Relaxed point defects in La2Hf2O7 (Fd-3m)

Each is one defect in a periodic cell, named by the atoms that it adds and removes. Nearby atoms may have rearranged, and its site needn't be the most stable one. Unless it was free, the lattice is the bulk crystal's, which may come from another functional.

One interstitial S atom (Hf32La32O112S, charge -2), relaxed in r2SCAN:
177
Lattice="-10.7741 0 10.7741 0 10.7741 10.7741 -10.7741 10.7741 0" pbc="T T T"
Hf -2.699 2.703 0.005
Hf -8.071 8.075 0.006
O -1.838 1.36 1.348
O -9.415 8.935 1.348
O -4.051 3.538 1.357
O -7.236 6.724 1.358
Hf -2.671 0.02 2.691
Hf -10.755 8.102 2.691
O -4.044 1.337 3.549
O -9.437 6.729 3.549
O -4.546 4.031 4.049
O -1.356 4.041 4.04
O -6.742 6.228 4.049
O -6.733 9.418 4.039
O -9.932 9.414 4.059
O -12.132 11.616 4.058
O -4.051 6.724 4.543
O -9.442 12.106 4.548
Hf -5.392 5.382 5.393
Hf -13.469 8.079 5.412
La -8.084 8.096 5.39
Hf -2.698 8.075 5.378
Hf -10.779 10.769 5.395
Hf -8.104 13.443 5.411
La -13.452 13.465 5.391
O -6.739 4.035 6.242
O -12.115 9.432 6.274
O -7.224 1.345 6.737
O -9.43 3.55 6.736
O -4.044 4.532 6.744
O -12.569 6.737 6.739
O -9.419 6.728 6.725
O -6.242 6.73 6.743
O -1.839 6.733 6.722
O -4.041 8.936 6.721
O -14.811 8.981 6.74
O -9.423 9.921 6.73
O -14.82 12.13 6.726
O -11.628 12.125 6.73
O -7.242 12.107 6.75
O -9.443 14.306 6.749
O -6.751 9.415 7.238
O -12.134 14.796 7.239
Hf -10.779 2.697 8.084
Hf -13.48 5.399 8.085
La -8.085 5.387 8.089
Hf -2.672 5.39 8.062
Hf -16.148 8.069 8.085
La -10.78 8.072 8.087
Hf -5.384 8.103 8.061
Hf -18.851 10.77 8.085
La -13.476 10.767 8.087
Hf -8.089 10.769 8.086
La -16.159 13.464 8.091
Hf -10.779 13.459 8.086
O -9.444 1.33 8.909
O -4.027 6.748 8.887
O -9.423 12.124 8.935
O -14.79 6.758 8.968
O -9.918 4.038 9.436
O -6.695 4.08 9.43
O -12.117 6.26 9.424
O -15.287 9.43 9.425
O -12.121 9.428 9.427
O -8.967 9.432 9.421
O -4.523 9.447 9.408
O -1.27 9.504 9.351
O -17.509 11.63 9.438
O -6.751 11.615 9.441
O -12.115 12.58 9.422
O -9.931 14.797 9.44
O -6.733 14.815 9.438
O -12.1 17.025 9.407
O -6.702 7.24 9.453
O -14.31 14.847 9.454
O -9.433 6.737 9.875
O -14.812 12.116 9.876
O -4.042 12.133 9.92
O -9.415 17.507 9.919
La -5.302 5.481 10.681
La -2.613 8.16 10.696
La -10.75 0.024 10.767
La -8.084 2.693 10.762
La -16.159 5.39 10.77
Hf -10.778 5.399 10.786
La -13.467 8.08 10.774
Hf -8.105 8.079 10.776
Hf -16.148 10.77 10.787
La -10.78 10.768 10.783
Hf -5.384 10.793 10.753
Hf -13.469 13.444 10.776
La -8.083 13.464 10.759
Hf -10.754 16.165 10.752
O -12.15 4.063 11.615
O -17.484 9.398 11.616
O -6.701 9.399 11.617
O -12.146 14.846 11.615
O -14.639 17.683 11.946
O -14.824 6.723 12.132
O -7.474 6.725 12.119
O -11.661 6.758 12.096
O -9.432 8.979 12.118
O -14.79 9.886 12.097
O -4.026 9.968 12.108
O -20.215 12.106 12.115
O -12.568 12.115 12.118
O -9.418 12.128 12.127
O -6.242 12.111 12.126
O -14.814 14.076 12.128
O -9.436 15.306 12.125
O -11.58 17.521 12.107
O -9.538 4.584 12.184
O -16.959 12.01 12.187
O -12.117 9.43 12.594
O -6.742 14.805 12.627
O -12.101 20.221 12.604
O -17.974 14.347 12.673
La -5.292 8.174 13.382
La -13.375 16.246 13.374
La -10.722 2.742 13.461
La -13.463 5.389 13.465
La -16.158 8.085 13.466
Hf -10.778 8.068 13.455
La -18.804 10.827 13.461
Hf -13.479 10.77 13.455
La -8.083 10.763 13.467
Hf -16.215 13.495 13.523
La -10.782 13.463 13.467
Hf -5.391 13.462 13.473
Hf -18.828 16.106 13.521
S -16.206 16.118 13.511
Hf -8.086 16.156 13.472
O -9.538 6.668 14.266
O -14.878 12.01 14.269
O -12.149 7.239 14.791
O -14.308 9.398 14.791
O -9.917 9.417 14.817
O -6.694 9.425 14.777
O -12.129 11.629 14.816
O -6.739 12.612 14.821
O -8.935 14.808 14.82
O -12.123 14.853 14.775
O -12.148 18.012 14.782
O -14.308 20.175 14.782
O -17.55 12.522 14.858
O -19.8 14.77 14.857
O -9.429 12.118 15.305
O -15.365 14.349 15.281
O -17.975 16.954 15.281
O -14.821 17.508 15.554
La -10.721 5.394 16.111
La -16.154 10.826 16.111
Hf -16.216 16.107 16.135
La -8.081 8.09 16.164
Hf -10.778 10.769 16.158
La -13.456 13.465 16.162
Hf -8.083 13.465 16.164
La -10.784 16.163 16.164
La -16.161 21.54 16.166
O -12.122 9.423 16.988
O -17.551 14.771 17.107
O -9.443 9.946 17.525
O -14.809 12.107 17.522
O -11.602 12.103 17.525
O -20.216 17.513 17.522
O -14.879 15.361 17.618
O -16.963 17.444 17.618
O -12.131 14.812 17.998
O -17.509 20.192 17.998
La -10.75 8.087 18.83
La -13.462 10.797 18.832
La -16.154 13.518 18.802
La -18.805 16.167 18.803
O -12.124 12.64 20.204
O -14.309 14.837 20.23
O -17.484 18.014 20.231
O -19.681 20.199 20.204

One interstitial Ag atom (AgHf16La16O56, charge +3), loosely relaxed in r2SCAN:
89
Lattice="0 10.7741 0 -10.7741 0 0 0 0 10.7741" pbc="T T T"
O -1.377 4.117 0.843
O -6.652 9.341 0.817
O -7.292 6.604 1.218
O -9.434 1.349 1.334
O -9.471 4.499 1.327
O -0.729 6.781 1.331
O -9.36 8.967 1.336
O -3.987 9.922 1.294
O -6.281 1.23 1.361
O -1.901 1.413 1.379
O -4.064 6.679 1.369
O -4.177 3.698 1.474
O -1.291 9.445 1.816
O -6.88 3.834 2.026
Ag -5.205 5.12 2.503
Hf -8.218 5.371 2.627
La -2.301 5.578 2.639
La -5.326 8.276 2.631
La -0.023 2.644 2.718
Hf -10.681 8.151 2.686
La -8.125 10.746 2.701
Hf -2.639 10.753 2.678
Hf -5.466 2.386 2.77
O -4.057 1.23 3.578
O -9.314 6.803 3.565
O -6.46 6.074 3.761
O -1.352 0.854 4.043
O -1.249 7.273 4.024
O -3.507 9.343 3.957
O -6.735 9.406 4.046
O -9.898 9.483 4.04
O -6.78 1.692 4.084
O -8.963 4.079 4.066
O -1.336 4.053 4.051
O -4.724 3.835 4.182
O -9.464 1.388 4.545
O -3.917 6.61 4.587
Hf -0.016 0.029 5.402
Hf -8.096 2.709 5.398
La -2.683 2.696 5.388
La -10.737 5.36 5.438
Hf -2.66 8.059 5.366
La -5.4 10.753 5.435
Hf -5.323 5.372 5.518
La -8.151 8.211 5.459
O -1.347 9.443 6.247
O -6.762 4.079 6.261
O -6.259 6.804 6.618
O -4.029 1.348 6.736
O -9.434 3.533 6.738
O -1.79 6.737 6.727
O -9.429 6.756 6.731
O -4.033 8.968 6.664
O -9.419 9.937 6.724
O -7.249 1.39 6.767
O -0.873 1.352 6.754
O -4.025 4.502 6.776
O -1.327 4.047 7.213
O -6.734 9.485 7.204
La -8.135 5.359 8.036
Hf -5.382 8.153 7.986
La -2.657 10.76 8.03
Hf -8.098 0.029 8.095
La -5.415 2.634 8.097
Hf -0.005 2.699 8.083
Hf -2.63 5.398 8.057
La -0.004 8.082 8.082
O -4.026 6.782 8.808
O -9.452 1.351 8.95
O -6.718 7.272 9.328
O -6.739 0.853 9.433
O -9.907 4.049 9.404
O -6.742 4.051 9.41
O -1.36 6.274 9.439
O -8.939 9.439 9.424
O -4.509 9.445 9.371
O -1.359 9.433 9.442
O -1.378 1.92 9.455
O -3.533 4.116 9.455
O -9.424 6.738 9.864
O -4.08 1.418 9.988
La -5.33 5.58 10.379
Hf -10.754 5.397 10.709
Hf -8.059 8.059 10.74
Hf -5.372 10.75 10.719
La -10.733 10.768 10.741
La -8.083 2.691 10.759
Hf -2.679 2.731 10.758
La -2.674 8.147 10.754

One interstitial Ag atom (AgHf16La16O56, charge -1), loosely relaxed in r2SCAN:
89
Lattice="0 10.7741 0 -10.7741 0 0 0 0 10.7741" pbc="T T T"
La -0.093 0.044 0.026
La -5.343 5.293 0.026
O -1.378 4.011 0.512
O -6.745 9.417 0.813
O -2.053 1.066 1.043
O -4.321 3.334 1.043
O -6.379 1.292 1.294
O -7.21 6.738 1.323
O -9.423 8.948 1.323
O -4.095 9.782 1.293
O -9.488 1.375 1.357
O -9.485 4.588 1.418
O -4.013 6.673 1.359
O -0.801 6.676 1.418
O -6.828 4.02 1.801
O -1.367 9.333 1.801
Hf -5.527 2.651 2.643
La -5.399 8.063 2.644
Hf -2.737 10.634 2.643
La -8.1 10.761 2.641
Ag -2.655 2.73 2.659
Hf -8.055 5.442 2.695
Hf -10.72 8.106 2.695
La -10.579 2.856 2.848
La -2.53 5.583 2.85
O -4.31 1.078 3.363
O -9.377 6.785 3.57
O -1.378 0.588 3.993
O -6.827 1.811 4.009
O -4.796 4.009 3.993
O -6.692 6.308 4.019
O -3.577 9.334 4.008
O -6.717 9.445 3.993
O -9.853 9.469 4.019
O -8.81 4.113 4.098
O -1.274 7.353 4.098
O -1.076 4.311 4.304
O -9.473 1.432 4.57
O -3.956 6.689 4.57
La -5.348 0.04 5.286
Hf -0.008 0.014 5.361
Hf -8.051 2.714 5.426
Hf -5.373 5.379 5.361
La -8.017 8.145 5.405
Hf -2.675 8.113 5.426
La -2.549 2.838 5.519
La -10.634 5.528 5.523
O -6.692 4.039 6.292
O -1.349 9.471 6.291
O -7.21 1.342 6.723
O -4.016 1.374 6.663
O -0.799 1.438 6.655
O -3.948 4.589 6.654
O -6.219 6.74 6.719
O -4.046 8.956 6.723
O -9.421 9.941 6.72
O -9.377 3.587 6.764
O -1.802 6.784 6.763
O -9.284 6.877 6.866
O -6.738 9.424 7.231
O -1.273 4.114 7.326
La -5.398 2.666 8.041
La -2.723 10.765 8.038
Hf -10.724 2.717 8.08
La -8.013 5.422 8.134
Hf -2.672 5.437 8.08
La -10.74 8.148 8.134
Hf -5.395 8.078 8.063
Hf -8.085 10.767 8.064
O -9.427 1.344 8.928
O -4.044 6.734 8.928
O -1.369 1.802 9.3
O -3.587 4.019 9.301
O -6.754 0.836 9.41
O -9.842 4.041 9.444
O -6.718 4.011 9.433
O -1.346 6.317 9.442
O -6.737 7.237 9.405
O -8.924 9.424 9.406
O -4.551 9.408 9.41
O -1.378 9.444 9.432
O -4.089 1.299 9.748
O -9.422 6.739 9.916
Hf -2.734 2.654 10.586
La -8.102 2.657 10.745
Hf -8.082 8.078 10.745
La -2.729 8.057 10.745
Hf -5.402 10.76 10.744
Hf -0.01 5.377 10.761

One interstitial Ag atom (AgHf16La16O56, atomic moments summing to 0.8 μB), loosely relaxed in r2SCAN:
89
Lattice="0 10.7741 0 -10.7741 0 0 0 0 10.7741" pbc="T T T"
La -0.086 0.042 0.023
La -5.345 5.299 0.024
Hf -0.02 5.367 0.001
O -1.386 4.002 0.647
O -6.745 9.417 0.815
O -2.01 1.145 1.125
O -4.242 3.377 1.126
O -6.358 1.305 1.292
O -7.214 6.742 1.324
O -4.019 6.69 1.35
O -9.418 8.946 1.324
O -4.082 9.805 1.292
O -9.469 1.369 1.35
O -9.472 4.577 1.411
O -0.811 6.689 1.411
O -6.812 4.029 1.793
O -1.358 9.35 1.792
Hf -5.536 2.662 2.643
La -5.417 8.063 2.635
Hf -2.725 10.625 2.643
La -8.097 10.742 2.636
Ag -2.637 2.751 2.715
Hf -8.055 5.444 2.688
Hf -10.718 8.106 2.688
La -10.545 2.838 2.826
La -2.55 5.617 2.825
O -4.234 1.153 3.366
O -9.39 6.771 3.563
O -1.382 0.677 3.984
O -6.808 1.811 4.014
O -4.711 4.006 3.984
O -6.693 6.289 4.015
O -6.718 9.443 3.999
O -3.577 9.353 4.013
O -9.873 9.469 4.015
O -8.827 4.093 4.077
O -1.295 7.335 4.076
O -1.149 4.24 4.224
O -9.467 1.426 4.56
O -3.962 6.695 4.559
La -5.345 0.043 5.281
Hf -0.018 0.019 5.351
Hf -8.052 2.708 5.428
Hf -5.369 5.37 5.351
La -8.024 8.138 5.406
Hf -2.681 8.11 5.427
La -10.668 5.494 5.48
La -2.552 2.835 5.59
O -6.69 4.033 6.273
O -1.355 9.472 6.272
O -7.214 1.342 6.725
O -4.019 1.369 6.676
O -0.809 1.429 6.671
O -3.958 4.579 6.669
O -6.221 6.731 6.712
O -4.045 8.95 6.725
O -9.43 9.94 6.712
O -9.389 3.584 6.753
O -9.327 6.835 6.819
O -1.804 6.772 6.752
O -6.744 9.418 7.216
O -1.293 4.095 7.309
La -5.418 2.653 8.046
La -2.733 10.745 8.045
Hf -10.718 2.708 8.086
La -8.025 5.425 8.123
Hf -2.679 5.443 8.085
La -10.736 8.137 8.123
Hf -5.404 8.076 8.056
Hf -8.086 10.758 8.057
O -9.419 1.344 8.924
O -4.044 6.742 8.924
O -1.358 1.808 9.328
O -3.579 4.029 9.328
O -6.747 0.835 9.402
O -6.719 4.017 9.427
O -1.354 6.288 9.45
O -6.744 7.233 9.398
O -8.929 9.417 9.398
O -4.552 9.414 9.401
O -1.372 9.442 9.428
O -9.872 4.034 9.45
O -4.082 1.306 9.783
O -9.431 6.731 9.92
Hf -2.727 2.66 10.6
La -8.099 2.654 10.725
Hf -8.086 8.075 10.739
La -2.735 8.06 10.726
Hf -5.402 10.76 10.743

One interstitial Ag atom (AgHf32La32O112, charge +1), relaxed in r2SCAN:
177
Lattice="-10.7741 0 10.7741 0 10.7741 10.7741 -10.7741 10.7741 0" pbc="T T T"
O -1.824 1.368 1.351
O -4.047 3.537 1.353
O -7.238 6.728 1.354
O -9.406 8.951 1.35
Hf -10.737 8.122 2.696
Hf -13.426 10.812 2.696
La -8.087 10.762 2.71
La -10.786 13.46 2.709
O -4.036 1.344 3.544
O -9.431 6.738 3.544
O -4.543 4.033 4.048
O -1.37 4.04 4.042
O -6.741 6.23 4.048
O -9.915 9.432 4.05
O -6.735 9.404 4.043
O -12.115 11.633 4.049
O -4.047 6.728 4.544
O -9.439 12.109 4.558
Hf -8.077 2.698 5.383
La -2.719 2.699 5.381
La -10.775 5.361 5.421
Hf -5.39 5.384 5.393
La -8.075 8.054 5.383
La -16.19 10.776 5.424
Hf -10.783 10.765 5.408
La -5.402 10.763 5.395
Hf -8.099 13.45 5.405
La -10.785 16.146 5.396
O -6.739 4.035 6.246
O -12.133 9.415 6.234
O -7.222 1.346 6.735
O -9.428 3.552 6.735
O -4.037 4.537 6.738
O -12.612 6.723 6.717
O -9.431 6.726 6.735
O -6.238 6.738 6.737
O -1.825 6.731 6.713
O -14.825 8.937 6.718
O -4.043 8.952 6.713
O -14.822 12.119 6.736
O -11.637 12.105 6.75
O -7.252 12.11 6.746
O -9.44 14.297 6.746
O -9.443 9.912 6.75
O -6.743 9.433 7.221
O -12.116 14.805 7.222
Hf -5.39 8.122 8.043
Hf -13.427 16.159 8.044
Hf -8.084 -0.002 8.083
Hf -13.457 5.392 8.093
La -8.118 5.359 8.078
Hf -16.156 8.092 8.093
La -10.77 8.086 8.077
La -13.462 10.778 8.077
Hf -8.102 10.765 8.09
La -16.187 13.433 8.08
Hf -10.783 13.447 8.09
La -5.402 13.46 8.092
La -8.09 16.147 8.091
O -9.431 1.343 8.931
O -14.801 6.748 8.923
O -4.014 6.761 8.878
O -9.443 12.105 8.943
O -9.92 4.044 9.424
O -6.729 4.046 9.424
O -12.112 6.253 9.419
O -6.694 7.24 9.434
O -15.295 9.436 9.419
O -12.117 9.431 9.424
O -8.927 9.415 9.439
O -4.521 9.439 9.417
O -1.319 9.456 9.399
O -17.504 11.628 9.424
O -6.743 11.633 9.422
O -12.133 12.62 9.44
O -9.915 14.805 9.422
O -6.736 14.813 9.449
O -14.31 14.854 9.434
O -12.109 17.028 9.416
O -9.411 6.724 9.918
O -14.825 12.138 9.918
O -4.044 12.142 9.905
O -9.406 17.506 9.905
La -5.282 5.497 10.484
La -2.645 8.13 10.726
Hf -5.39 10.811 10.733
Hf -10.736 16.159 10.733
La -10.745 0.029 10.753
Hf -13.47 2.712 10.776
La -16.158 5.391 10.776
Hf -10.786 5.392 10.763
Hf -18.836 8.079 10.776
La -13.464 8.084 10.771
Hf -8.077 8.059 10.796
Hf -16.156 10.763 10.764
La -10.77 10.779 10.769
La -18.834 13.488 10.821
Hf -13.49 13.472 10.796
La -8.075 13.473 10.801
O -12.142 4.064 11.617
O -17.484 9.406 11.617
O -6.694 9.42 11.616
O -12.127 14.854 11.615
O -9.481 4.511 12.131
O -14.81 6.738 12.116
O -11.617 6.748 12.107
O -7.298 6.703 12.15
O -9.411 8.937 12.132
O -14.801 9.932 12.107
O -4.013 9.977 12.094
O -20.195 12.127 12.13
O -17.037 12.069 12.131
O -12.611 12.138 12.132
O -9.429 12.119 12.129
O -6.238 12.117 12.117
O -9.431 15.311 12.117
O -11.572 17.535 12.094
O -14.769 17.554 12.076
O -14.842 14.251 12.152
O -12.112 9.436 12.602
O -6.742 14.807 12.624
O -12.11 20.213 12.601
O -17.64 14.682 12.731
La -5.279 8.372 13.362
Ag -16.066 16.257 13.373
La -13.177 16.267 13.358
La -13.47 5.392 13.463
Hf -8.204 5.364 13.49
La -16.157 8.079 13.464
Hf -10.786 8.091 13.463
Hf -13.457 10.763 13.463
La -8.116 10.775 13.495
Hf -16.184 13.345 13.491
La -10.772 13.431 13.496
Hf -5.39 13.461 13.471
Hf -8.087 16.158 13.471
O -9.48 6.724 14.343
O -14.824 12.068 14.344
O -12.142 7.238 14.792
O -14.31 9.406 14.791
O -9.92 9.431 14.811
O -6.73 9.43 14.811
O -12.116 11.628 14.81
O -17.534 12.535 14.841
O -6.739 12.608 14.82
O -19.787 14.788 14.84
O -12.118 14.819 14.808
O -8.939 14.809 14.819
O -12.128 18.012 14.775
O -14.309 20.194 14.775
O -15.424 14.682 14.947
O -17.641 16.898 14.947
O -9.429 12.12 15.303
O -14.846 17.48 15.379
Hf -13.47 8.079 16.143
La -13.515 13.489 16.142
La -18.835 18.806 16.142
Hf -10.776 10.772 16.164
Hf -13.49 18.833 16.157
Hf -16.184 16.139 16.284
O -12.12 9.428 17.005
O -17.534 14.788 17.094
O -9.431 9.926 17.512
O -14.823 12.127 17.502
O -11.624 12.118 17.512
O -20.196 17.499 17.503
O -14.825 15.286 17.561
O -17.037 17.499 17.561
O -12.117 14.818 18.001
O -17.504 20.206 18.001
La -10.745 8.103 18.825
La -13.447 10.804 18.826
Hf -10.777 13.465 18.857
O -12.121 12.624 20.201
O -14.31 14.838 20.223
O -17.485 18.012 20.223
O -19.698 20.202 20.201

One interstitial Ag atom (AgHf32La32O112, charge +2, atomic moments summing to 0.9 μB), relaxed in r2SCAN:
177
Lattice="-10.7741 0 10.7741 0 10.7741 10.7741 -10.7741 10.7741 0" pbc="T T T"
O -4.043 3.526 1.349
O -7.233 6.705 1.328
O -9.39 8.949 1.34
O -1.832 1.346 1.353
La -2.685 5.372 2.686
Hf -10.71 8.125 2.692
La -5.375 8.058 2.681
La -8.104 10.727 2.702
Hf -13.442 10.779 2.696
La -10.79 13.429 2.709
O -4.042 1.319 3.544
O -9.41 6.737 3.536
O -4.533 4.014 4.046
O -1.351 4.027 4.04
O -6.723 6.216 4.029
O -9.897 9.442 4.041
O -6.724 9.389 4.032
O -12.124 11.607 4.051
O -4.022 6.705 4.539
O -9.457 12.13 4.556
La -2.711 2.695 5.382
La -10.759 5.339 5.434
Hf -5.381 5.373 5.384
La -8.063 8.04 5.37
La -5.394 10.726 5.413
La -16.161 10.773 5.391
Hf -10.778 10.768 5.409
Hf -8.107 13.454 5.413
La -10.77 16.147 5.387
O -6.737 4.029 6.243
O -12.124 9.41 6.235
O -7.222 1.341 6.736
O -9.428 3.538 6.734
O -4.037 4.521 6.74
O -12.6 6.713 6.725
O -9.425 6.722 6.731
O -6.231 6.737 6.716
O -1.816 6.721 6.717
O -14.816 8.919 6.707
O -4.034 8.948 6.696
O -9.437 9.906 6.743
O -14.815 12.11 6.739
O -9.438 14.292 6.744
O -11.637 12.094 6.762
O -7.251 12.129 6.763
O -6.735 9.442 7.203
O -12.112 14.8 7.214
Hf -5.386 8.125 8.016
Hf -13.424 16.148 8.041
La -8.128 5.339 8.066
Hf -13.449 5.38 8.098
La -10.764 8.087 8.07
Hf -18.851 10.767 8.087
La -13.458 10.762 8.069
Hf -8.103 10.768 8.085
La -16.186 13.429 8.076
Hf -10.779 13.448 8.085
La -5.402 13.428 8.096
La -8.082 16.147 8.076
La -10.771 18.842 8.077
O -9.425 1.336 8.933
O -14.809 6.73 8.903
O -4.015 6.763 8.857
O -9.456 12.094 8.943
O -9.92 4.027 9.421
O -6.735 4.037 9.422
O -12.121 6.244 9.427
O -6.707 7.254 9.391
O -15.294 9.425 9.392
O -12.117 9.428 9.423
O -8.929 9.41 9.431
O -4.52 9.423 9.412
O -1.339 9.429 9.419
O -17.502 11.615 9.425
O -6.745 11.607 9.431
O -9.908 14.8 9.418
O -6.734 14.801 9.431
O -14.318 14.857 9.443
O -12.114 17.014 9.421
O -12.15 12.666 9.456
O -9.419 6.713 9.906
O -4.047 12.119 9.912
O -9.411 17.495 9.896
O -14.833 12.146 9.955
La -5.312 5.547 10.427
Hf -5.39 10.779 10.748
Hf -10.735 16.148 10.73
La -10.754 0.009 10.754
Hf -10.792 5.38 10.755
Hf -8.082 8.049 10.774
La -13.458 8.067 10.765
La -2.67 8.134 10.75
Hf -16.147 10.729 10.75
La -10.763 10.762 10.764
La -18.85 13.454 10.784
Hf -13.485 13.482 10.791
La -8.076 13.47 10.791
Hf -2.696 13.465 10.776
La -5.38 16.146 10.766
O -12.136 4.042 11.613
O -17.471 9.375 11.602
O -6.695 9.383 11.628
O -12.137 14.858 11.624
O -9.475 4.499 12.116
O -7.27 6.636 12.062
O -14.8 6.717 12.106
O -11.597 6.73 12.115
O -9.4 8.92 12.123
O -14.783 9.908 12.089
O -4.02 9.922 12.1
O -17.038 12.019 12.132
O -20.196 12.11 12.122
O -12.649 12.146 12.139
O -9.432 12.109 12.121
O -6.238 12.093 12.123
O -9.434 15.296 12.117
O -14.8 17.5 12.106
O -11.551 17.538 12.095
O -14.902 14.354 12.209
O -12.086 9.425 12.6
O -6.74 14.788 12.613
O -12.106 20.197 12.601
O -17.673 14.606 12.771
Ag -16 15.985 13.305
Hf -8.206 5.351 13.438
La -5.322 8.254 13.403
La -13.121 16.32 13.392
Hf -10.761 8.077 13.46
Hf -13.444 10.729 13.453
La -8.084 10.772 13.467
Hf -16.225 13.215 13.532
La -10.768 13.427 13.495
Hf -5.385 13.45 13.465
Hf -8.078 16.147 13.461
O -9.394 6.745 14.349
O -14.826 12.018 14.345
O -17.398 16.89 14.704
O -12.099 7.217 14.803
O -14.295 9.375 14.777
O -9.916 9.427 14.81
O -6.731 9.419 14.813
O -12.119 11.615 14.807
O -6.735 12.597 14.815
O -19.747 14.817 14.845
O -12.116 14.811 14.815
O -8.937 14.803 14.817
O -12.085 18.027 14.788
O -14.321 20.157 14.774
O -17.55 12.475 14.857
O -15.464 14.606 14.979
O -9.43 12.115 15.302
O -14.757 17.411 15.349
Hf -13.45 8.062 16.135
La -8.115 8.143 16.195
Hf -10.781 10.766 16.157
La -13.478 13.454 16.156
Hf -8.072 13.459 16.152
Hf -13.468 18.823 16.162
Hf -16.131 16.125 16.286
O -12.111 9.414 17.008
O -17.538 14.817 17.053
O -9.413 9.91 17.493
O -14.815 12.111 17.503
O -11.627 12.11 17.505
O -20.196 17.506 17.502
O -17.043 17.519 17.474
O -14.81 15.273 17.555
O -12.115 14.802 18
O -17.504 20.202 17.996
La -13.449 10.784 18.834
Hf -16.154 18.851 18.841
Hf -10.779 13.45 18.859
O -12.12 12.6 20.2
O -14.307 14.816 20.215
O -17.497 17.991 20.179
O -19.702 20.188 20.192
Hf -18.829 18.837 21.53

One interstitial Cu atom (CuHf16La16O56, charge +3), loosely relaxed in r2SCAN:
89
Lattice="0 10.7741 0 -10.7741 0 0 0 0 10.7741" pbc="T T T"
O -1.346 4.04 0.848
O -6.735 9.429 0.847
O -9.438 1.334 1.341
O -6.281 1.286 1.347
O -3.978 3.585 1.348
O -9.49 4.495 1.349
O -4.027 6.746 1.345
O -7.189 6.796 1.348
O -1.826 1.36 1.353
O -0.868 6.719 1.354
O -9.414 8.947 1.353
O -4.055 9.906 1.354
O -6.734 4.041 1.694
O -1.347 9.427 1.806
Hf -5.274 2.581 2.481
Hf -8.193 5.499 2.48
La -0.093 2.631 2.631
La -2.596 5.447 2.636
La -5.33 8.176 2.636
La -8.142 10.681 2.634
Hf -0.018 8.099 2.677
Hf -2.674 10.755 2.676
O -4.039 1.345 3.486
O -9.428 6.735 3.486
O -1.347 0.839 4.037
O -6.734 2.182 4.036
O -8.591 4.04 4.036
Cu -6.735 4.038 4.033
O -4.879 4.038 4.035
O -1.343 4.04 4.04
O -6.734 5.895 4.035
O -1.346 7.246 4.037
O -9.935 9.427 4.037
O -6.737 9.427 4.043
O -3.528 9.427 4.036
O -9.43 1.345 4.58
O -4.039 6.734 4.579
La -2.597 2.634 5.441
La -0.093 5.448 5.443
Hf -2.676 8.098 5.396
La -8.144 8.168 5.443
La -5.325 10.679 5.442
Hf -0.018 10.756 5.396
Hf -8.194 2.58 5.589
Hf -5.274 5.499 5.588
O -1.346 9.426 6.271
O -6.735 4.039 6.379
O -7.189 1.283 6.721
O -4.026 1.333 6.726
O -0.869 1.36 6.72
O -9.491 3.583 6.721
O -3.979 4.494 6.721
O -9.443 6.746 6.725
O -1.827 6.719 6.719
O -6.279 6.794 6.722
O -4.054 8.946 6.719
O -9.413 9.907 6.719
O -1.347 4.04 7.229
O -6.734 9.427 7.229
La -5.385 2.693 8.079
Hf -0.021 2.694 8.107
La -8.087 5.394 8.079
Hf -2.674 5.386 8.105
Hf -5.387 8.1 8.105
La 0 8.082 8.093
Hf -8.079 10.753 8.107
La -2.69 10.768 8.097
O -9.424 1.35 8.874
O -4.044 6.729 8.874
O -6.734 0.841 9.424
O -1.347 1.82 9.424
O -9.935 4.041 9.423
O -6.734 4.043 9.42
O -3.529 4.04 9.424
O -1.349 6.258 9.424
O -6.734 7.245 9.424
O -8.953 9.429 9.425
O -4.517 9.426 9.424
O -1.344 9.426 9.425
O -4.043 1.349 9.964
O -9.424 6.73 9.965
Hf -2.672 2.693 10.741
Hf -0.021 5.388 10.74
Hf -8.081 8.101 10.741
La -2.69 8.085 10.75
Hf -5.386 10.753 10.74
La -8.084 2.695 10.762
La -5.385 5.39 10.764
La -0.003 10.771 10.752

One interstitial Cu atom (CuHf16La16O56, charge -1), loosely relaxed in r2SCAN:
89
Lattice="0 10.7741 0 -10.7741 0 0 0 0 10.7741" pbc="T T T"
La -0.052 0.031 0.014
La -5.354 5.334 0.015
O -1.357 4.024 0.622
O -6.736 9.424 0.826
O -1.946 1.21 1.19
O -4.18 3.436 1.189
O -6.316 1.322 1.306
O -9.461 1.362 1.342
O -7.217 6.737 1.328
O -4.025 6.701 1.343
O -9.424 8.943 1.328
O -4.065 9.85 1.307
O -9.467 4.572 1.381
O -0.817 6.694 1.381
O -6.795 4.033 1.793
O -1.355 9.368 1.796
Cu -2.777 2.631 2.595
La -8.111 -0.001 2.673
Hf -5.516 2.68 2.664
Hf -8.081 5.416 2.691
Hf -10.746 8.082 2.691
La -5.392 8.054 2.665
Hf -2.706 10.653 2.664
La -0.003 2.776 2.753
La -2.609 5.399 2.763
O -4.173 1.216 3.426
O -9.396 6.766 3.549
O -1.358 0.651 4.01
O -6.794 1.811 4.017
O -4.741 4.03 4.008
O -6.715 6.294 4.023
O -9.869 9.446 4.023
O -6.715 9.446 4.005
O -3.574 9.37 4.017
O -8.837 4.088 4.069
O -1.301 7.322 4.067
O -1.124 4.262 4.25
O -9.465 1.398 4.549
O -3.988 6.696 4.55
La -5.354 0.031 5.32
Hf -10.771 0.001 5.372
Hf -8.081 2.711 5.398
La -2.611 2.772 5.367
Hf -5.387 5.39 5.371
La -8.029 8.131 5.402
Hf -2.676 8.082 5.398
La -10.67 5.488 5.471
O -6.713 4.039 6.278
O -1.348 9.449 6.277
O -7.218 1.346 6.719
O -4.025 1.362 6.686
O -0.815 1.4 6.676
O -9.396 3.569 6.746
O -3.987 4.571 6.675
O -6.236 6.746 6.727
O -1.817 6.766 6.746
O -4.04 8.943 6.719
O -9.415 9.925 6.727
O -9.319 6.842 6.826
O -6.729 9.432 7.222
O -1.298 4.088 7.304
La -5.39 2.686 8.034
La -2.702 10.772 8.035
Hf -8.076 0.003 8.067
Hf -10.745 2.711 8.061
La -8.03 5.421 8.117
Hf -2.676 5.416 8.059
La -10.741 8.13 8.116
Hf -5.384 8.085 8.067
O -9.424 1.347 8.923
O -4.04 6.736 8.922
O -1.354 1.81 9.345
O -3.576 4.034 9.346
O -6.737 0.845 9.407
O -9.865 4.041 9.428
O -6.715 4.022 9.43
O -1.347 6.294 9.428
O -6.73 7.238 9.413
O -8.922 9.431 9.412
O -4.543 9.423 9.408
O -1.366 9.445 9.43
O -4.064 1.322 9.831
O -9.416 6.745 9.905
Hf -2.705 2.681 10.627
Hf -5.395 10.767 10.749
La -8.11 2.682 10.75
Hf -10.772 5.389 10.756
Hf -8.075 8.086 10.759
La -2.705 8.051 10.751
